Relaxed structures: R3m MoS2(0001) on P63mc GaN(0001)A

4 cells of MoS2(0001) on 4 of GaN(0001)A, with [11-20] along [11-20]; the film is strained by +0.1% and +0.1% in the plane and +0.3% along its normal. The learned potential PET-MAD placed the film on the substrate, for up to three pairs of terminations. DFT then relaxed up to 6 Å on each side of the interface, with the rest of the substrate held and the rest of the film rigid, and the same atoms of each slab alone.

The interface (36 Ga, 16 Mo, 36 N and 32 S atoms), relaxed in r2SCAN+rVV10:
120
Lattice="6.3647 0 0 -3.1824 5.512 0 0 0 60.48" pbc="T T F"
N 1.593 0.886 7.46
N -0.026 3.689 7.462
N 3.21 3.69 7.46
Ga -1.589 4.594 8.005
Ga 0.217 1.96 8.068
Ga 2.969 1.961 8.066
Ga 1.592 4.343 8.067
N -0.011 1.831 10.001
N 3.195 1.831 10
N -1.59 4.594 10.024
N 1.592 4.606 10
Ga 1.593 0.893 10.635
Ga 4.774 0.918 10.633
Ga -0.022 3.688 10.634
Ga 3.207 3.688 10.635
N 1.591 0.919 12.583
N 4.774 0.919 12.583
N 0 3.675 12.583
N 3.182 3.675 12.583
Ga 0 1.837 13.222
Ga 3.182 1.837 13.222
Ga -1.591 4.593 13.222
Ga 1.591 4.593 13.222
N 0 1.837 15.175
N 3.182 1.837 15.175
N -1.591 4.593 15.175
N 1.591 4.593 15.175
Ga 1.591 0.919 15.814
Ga 4.774 0.919 15.814
Ga 0 3.675 15.814
Ga 3.182 3.675 15.814
N 1.591 0.919 17.766
N 4.774 0.919 17.766
N 0 3.675 17.766
N 3.182 3.675 17.766
Ga 0 1.837 18.405
Ga 3.182 1.837 18.405
Ga -1.591 4.593 18.405
Ga 1.591 4.593 18.405
N 0 1.837 20.358
N 3.182 1.837 20.358
N -1.591 4.593 20.358
N 1.591 4.593 20.358
Ga 1.591 0.919 20.997
Ga 4.774 0.919 20.997
Ga 0 3.675 20.997
Ga 3.182 3.675 20.997
N 1.591 0.919 22.949
N 4.774 0.919 22.949
N 0 3.675 22.949
N 3.182 3.675 22.949
Ga 0 1.837 23.588
Ga 3.182 1.837 23.588
Ga -1.591 4.593 23.588
Ga 1.591 4.593 23.588
N 3.179 1.839 25.508
N -0.006 1.855 25.56
N -1.578 4.586 25.558
N 1.574 4.59 25.56
Ga 1.6 0.927 26.14
Ga 3.179 3.663 26.141
Ga 4.755 0.929 26.152
Ga -0.002 3.676 26.251
N 1.616 0.938 28.064
N 4.726 0.946 28.087
N 3.178 3.643 28.065
N 0 3.675 28.36
Ga -0.005 1.725 28.779
Ga 3.158 1.851 28.808
Ga -1.688 4.649 28.772
Ga 1.686 4.654 28.78
N -3.163 5.502 30.027
S 1.729 2.681 31.337
S -1.536 2.708 31.396
S 0.073 5.497 31.395
S -3.134 5.487 31.636
Mo 3.251 1.803 32.997
Mo 0.114 1.895 33.026
Mo -1.466 4.527 33.02
Mo 1.6 4.473 33.027
S -3.122 5.481 34.515
S -1.523 2.707 34.575
S 1.702 2.697 34.616
S 0.08 5.486 34.577
S 0.058 1.81 37.644
S 3.24 1.81 37.644
S -1.534 4.566 37.644
S 1.649 4.566 37.644
Mo 1.649 0.891 39.199
Mo 4.831 0.891 39.199
Mo 0.058 3.647 39.199
Mo 3.24 3.647 39.199
S 0.058 1.81 40.753
S 3.24 1.81 40.753
S -1.534 4.566 40.753
S 1.649 4.566 40.753
S -1.534 2.729 43.868
S 1.649 2.729 43.868
S -3.125 5.485 43.868
S 0.058 5.485 43.868
Mo 0.058 1.81 45.422
Mo 3.24 1.81 45.422
Mo -1.533 4.566 45.422
Mo 1.649 4.566 45.422
S -1.534 2.729 46.976
S 1.649 2.729 46.976
S -3.125 5.485 46.976
S 0.058 5.485 46.976
S 1.647 0.901 50.01
S 4.83 0.901 50.01
S 0.056 3.657 50.01
S 3.238 3.657 50.01
Mo -1.536 2.737 51.563
Mo 1.647 2.737 51.563
Mo -3.127 5.493 51.563
Mo 0.056 5.493 51.563
S 1.647 0.9 53.116
S 4.829 0.9 53.116
S 0.056 3.656 53.116
S 3.238 3.656 53.116

The strained slab of R3m MoS2(0001) alone (16 Mo and 32 S atoms), relaxed in r2SCAN+rVV10:
48
Lattice="6.3647 0 0 -3.1824 5.512 0 0 0 35.84" pbc="T T F"
S 1.604 0.915 7.111
S 4.786 0.915 7.112
S 0.012 3.67 7.111
S 3.195 3.671 7.111
Mo -1.579 2.752 8.665
Mo 1.603 2.751 8.664
Mo -3.171 5.508 8.664
Mo 0.012 5.508 8.664
S 1.603 0.916 10.217
S 4.785 0.916 10.217
S 0.013 3.672 10.217
S 3.195 3.673 10.217
S 0.012 1.839 13.258
S 3.194 1.839 13.258
S -1.579 4.596 13.258
S 1.603 4.596 13.258
Mo 1.603 0.921 14.812
Mo 4.786 0.921 14.812
Mo 0.012 3.677 14.812
Mo 3.194 3.677 14.812
S 0.012 1.839 16.366
S 3.194 1.839 16.366
S -1.579 4.596 16.366
S 1.603 4.596 16.366
S 0.012 0.002 19.481
S 3.194 0.002 19.481
S -1.579 2.758 19.481
S 1.603 2.758 19.481
Mo 0.012 1.84 21.035
Mo 3.194 1.84 21.035
Mo -1.579 4.596 21.035
Mo 1.603 4.596 21.035
S 0.012 0.002 22.589
S 3.194 0.002 22.589
S -1.579 2.758 22.589
S 1.603 2.758 22.589
S 1.601 0.931 25.623
S 4.784 0.931 25.623
S 0.01 3.687 25.623
S 3.193 3.687 25.623
Mo 0.01 0.01 27.176
Mo 3.192 0.01 27.176
Mo -1.582 2.766 27.176
Mo 1.601 2.766 27.176
S 1.601 0.93 28.729
S 4.784 0.93 28.729
S 0.01 3.686 28.729
S 3.193 3.686 28.729

The interface (36 Ga, 16 Mo, 36 N and 32 S atoms), relaxed in r2SCAN+rVV10:
120
Lattice="6.3647 0 0 -3.1824 5.512 0 0 0 60.48" pbc="T T F"
Ga 3.207 3.675 6.601
N 3.183 3.672 8.534
N 1.587 0.918 8.681
N 4.774 0.918 8.68
N -0.002 3.671 8.681
Ga -0.001 1.836 9.074
Ga 3.182 1.805 9.125
Ga -1.565 4.608 9.127
Ga 1.565 4.607 9.123
N 0.001 1.837 11.138
N 3.183 1.847 11.134
N -1.599 4.588 11.135
N 1.6 4.588 11.133
Ga 1.589 0.92 11.706
Ga 4.778 0.92 11.706
Ga 0.001 3.671 11.706
Ga 3.183 3.675 11.731
N 1.591 0.919 13.69
N 4.774 0.919 13.69
N 0 3.675 13.69
N 3.182 3.675 13.69
Ga 0 1.837 14.329
Ga 3.182 1.837 14.329
Ga -1.591 4.593 14.329
Ga 1.591 4.593 14.329
N 0 1.837 16.281
N 3.182 1.837 16.281
N -1.591 4.593 16.281
N 1.591 4.593 16.281
Ga 1.591 0.919 16.92
Ga 4.774 0.919 16.92
Ga 0 3.675 16.92
Ga 3.182 3.675 16.92
N 1.591 0.919 18.873
N 4.774 0.919 18.873
N 0 3.675 18.873
N 3.182 3.675 18.873
Ga 0 1.837 19.512
Ga 3.182 1.837 19.512
Ga -1.591 4.593 19.512
Ga 1.591 4.593 19.512
N 0 1.837 21.464
N 3.182 1.837 21.464
N -1.591 4.593 21.464
N 1.591 4.593 21.464
Ga 1.591 0.919 22.103
Ga 4.774 0.919 22.103
Ga 0 3.675 22.103
Ga 3.182 3.675 22.103
N 1.591 0.919 24.055
N 4.774 0.919 24.055
N 0 3.675 24.055
N 3.182 3.675 24.055
Ga 0 1.837 24.694
Ga 3.182 1.837 24.694
Ga -1.591 4.593 24.694
Ga 1.591 4.593 24.694
N 1.59 4.594 26.631
N -0.005 1.84 26.654
N 3.184 1.84 26.654
N -1.593 4.59 26.654
Ga 1.59 0.919 27.214
Ga 4.772 0.888 27.316
Ga 0.026 3.691 27.316
Ga 3.154 3.691 27.317
N 1.589 0.919 29.249
N 4.771 0.929 29.25
N -0.011 3.67 29.25
N 3.187 3.671 29.249
Ga -0.032 1.855 29.621
Ga 3.211 1.857 29.619
Ga -1.595 4.557 29.619
S -0.01 1.841 32.239
S 3.177 1.841 32.24
S -1.599 4.593 32.24
S 1.583 4.596 32.184
Mo 1.584 0.921 33.774
Mo 4.766 0.895 33.77
Mo 0.015 3.689 33.77
Mo 3.152 3.69 33.771
S -0.01 1.841 35.317
S 3.176 1.841 35.317
S -1.599 4.594 35.317
S 1.582 4.596 35.337
S 3.172 0.003 38.395
S 6.354 0.003 38.395
S 1.581 2.759 38.395
S 4.763 2.759 38.395
Mo -0.011 1.84 39.95
Mo 3.172 1.84 39.95
Mo -1.602 4.596 39.95
Mo 1.58 4.596 39.95
S 3.172 0.003 41.504
S 6.354 0.003 41.504
S 1.581 2.759 41.504
S 4.763 2.759 41.504
S 1.581 0.922 44.619
S 4.763 0.922 44.619
S -0.011 3.678 44.619
S 3.172 3.678 44.619
Mo 3.172 0.003 46.173
Mo 6.354 0.003 46.173
Mo 1.581 2.759 46.173
Mo 4.763 2.759 46.173
S 1.581 0.922 47.727
S 4.763 0.922 47.727
S -0.011 3.678 47.727
S 3.172 3.678 47.727
S -0.012 1.85 50.761
S 3.17 1.85 50.761
S -1.604 4.606 50.761
S 1.579 4.606 50.761
Mo 1.578 0.93 52.314
Mo 4.761 0.93 52.314
Mo -0.013 3.686 52.314
Mo 3.17 3.686 52.314
S -0.012 1.849 53.867
S 3.17 1.849 53.867
S -1.604 4.605 53.867
S 1.579 4.605 53.867
